Relaxed structures: Pd(111) on MgO(001) (rock salt structure)

The metal film is strained to fit the substrate, and the learned potential PET-MAD placed it. DFT then relaxed the substrate's upper half and the film's two nearest planes, with the rest of the film rigid.

The substrate's slab alone (44 Mg and 44 O atoms), relaxed in r2SCAN+rVV10:
88
Lattice="2.9665 8.8994 0 -8.8994 5.9329 0 0 0 26.9972" pbc="T T F"
Mg 0 0 5.54
O -1.483 1.483 5.5
Mg -2.966 2.966 5.54
Mg 0 2.966 5.54
O -4.45 4.45 5.5
O -1.483 4.45 5.5
O 1.483 4.45 5.5
Mg -5.933 5.933 5.54
Mg -2.966 5.933 5.54
Mg 0 5.933 5.54
O -7.416 7.416 5.5
O -4.45 7.416 5.5
O -1.483 7.416 5.5
O 1.483 7.416 5.5
Mg -5.933 8.899 5.54
Mg -2.966 8.899 5.54
Mg 0 8.899 5.54
O -4.45 10.383 5.5
O -1.483 10.383 5.5
Mg -5.933 11.866 5.54
Mg -2.966 11.866 5.54
O -4.45 13.349 5.5
O 0 0 7.622
Mg -1.483 1.483 7.622
O -2.966 2.966 7.622
O 0 2.966 7.622
Mg -4.45 4.45 7.622
Mg -1.483 4.45 7.622
Mg 1.483 4.45 7.622
O -5.933 5.933 7.622
O -2.966 5.933 7.622
O 0 5.933 7.622
Mg -7.416 7.416 7.622
Mg -4.45 7.416 7.622
Mg -1.483 7.416 7.622
Mg 1.483 7.416 7.622
O -5.933 8.899 7.622
O -2.967 8.899 7.622
O 0 8.899 7.622
Mg -4.45 10.383 7.622
Mg -1.483 10.383 7.622
O -5.933 11.866 7.622
O -2.966 11.866 7.622
Mg -4.45 13.349 7.622
Mg 0 0 9.72
O -1.483 1.483 9.72
Mg -2.966 2.966 9.72
Mg 0 2.966 9.72
O -4.45 4.45 9.72
O -1.483 4.45 9.72
O 1.483 4.45 9.72
Mg -5.933 5.933 9.72
Mg -2.966 5.933 9.72
Mg 0 5.933 9.72
O -7.416 7.416 9.72
O -4.45 7.416 9.72
O -1.483 7.416 9.72
O 1.483 7.416 9.72
Mg -5.933 8.899 9.72
Mg -2.967 8.899 9.72
Mg 0 8.899 9.72
O -4.45 10.383 9.72
O -1.483 10.383 9.72
Mg -5.933 11.866 9.72
Mg -2.966 11.866 9.72
O -4.45 13.349 9.72
O 0 0 11.841
Mg -1.483 1.483 11.801
O -2.967 2.966 11.841
O 0 2.966 11.841
Mg -4.45 4.45 11.801
Mg -1.483 4.45 11.801
Mg 1.483 4.45 11.801
O -5.933 5.933 11.841
O -2.967 5.933 11.841
O 0 5.933 11.841
Mg -7.416 7.416 11.801
Mg -4.45 7.416 11.801
Mg -1.483 7.416 11.801
Mg 1.483 7.416 11.801
O -5.933 8.899 11.841
O -2.967 8.899 11.841
O 0 8.899 11.841
Mg -4.45 10.383 11.801
Mg -1.483 10.383 11.801
O -5.933 11.866 11.841
O -2.967 11.866 11.841
Mg -4.45 13.349 11.801

The strained film alone (64 Pd atoms), relaxed in r2SCAN+rVV10:
64
Lattice="2.9665 8.8994 0 -8.8994 5.9329 0 0 0 26.9972" pbc="T T F"
Pd 0.363 1.958 13.964
Pd -1.862 3.441 13.964
Pd 0.548 4.554 13.964
Pd -4.087 4.925 13.964
Pd -1.677 6.037 13.964
Pd -6.312 6.408 13.964
Pd 0.733 7.149 13.964
Pd -3.902 7.52 13.964
Pd -1.491 8.633 13.964
Pd -6.127 9.004 13.964
Pd 0.919 9.745 13.964
Pd -3.716 10.116 13.964
Pd -1.306 11.228 13.964
Pd -5.941 11.599 13.964
Pd -3.531 12.712 13.964
Pd -5.756 14.195 13.964
Pd -1.119 2.092 16.296
Pd -3.344 3.576 16.296
Pd -0.934 4.688 16.296
Pd -5.569 5.059 16.296
Pd 1.477 5.8 16.296
Pd -3.159 6.171 16.296
Pd -7.794 6.542 16.296
Pd -0.748 7.284 16.296
Pd -5.383 7.654 16.296
Pd 1.662 8.396 16.296
Pd -2.973 8.767 16.296
Pd -7.608 9.138 16.296
Pd -0.563 9.879 16.296
Pd -5.198 10.25 16.296
Pd -2.788 11.363 16.296
Pd -5.013 12.846 16.296
Pd -0.405 0.745 18.629
Pd -2.63 2.228 18.629
Pd -0.22 3.34 18.629
Pd -4.855 3.711 18.629
Pd -2.445 4.824 18.629
Pd -7.08 5.194 18.629
Pd -0.034 5.936 18.629
Pd -4.669 6.307 18.629
Pd -2.259 7.419 18.629
Pd -6.894 7.79 18.629
Pd 0.151 8.532 18.629
Pd -4.484 8.902 18.629
Pd -2.074 10.015 18.629
Pd -6.709 10.386 18.629
Pd -4.299 11.498 18.629
Pd -6.524 12.981 18.629
Pd 0.46 1.981 20.876
Pd -1.765 3.464 20.876
Pd 0.645 4.576 20.876
Pd -3.99 4.947 20.876
Pd -1.579 6.06 20.876
Pd -6.214 6.43 20.876
Pd 0.831 7.172 20.876
Pd -3.804 7.543 20.876
Pd -1.394 8.655 20.876
Pd -6.029 9.026 20.876
Pd 1.016 9.768 20.876
Pd -3.619 10.138 20.876
Pd -1.209 11.251 20.876
Pd -5.844 11.622 20.876
Pd -3.433 12.734 20.876
Pd -5.658 14.217 20.876
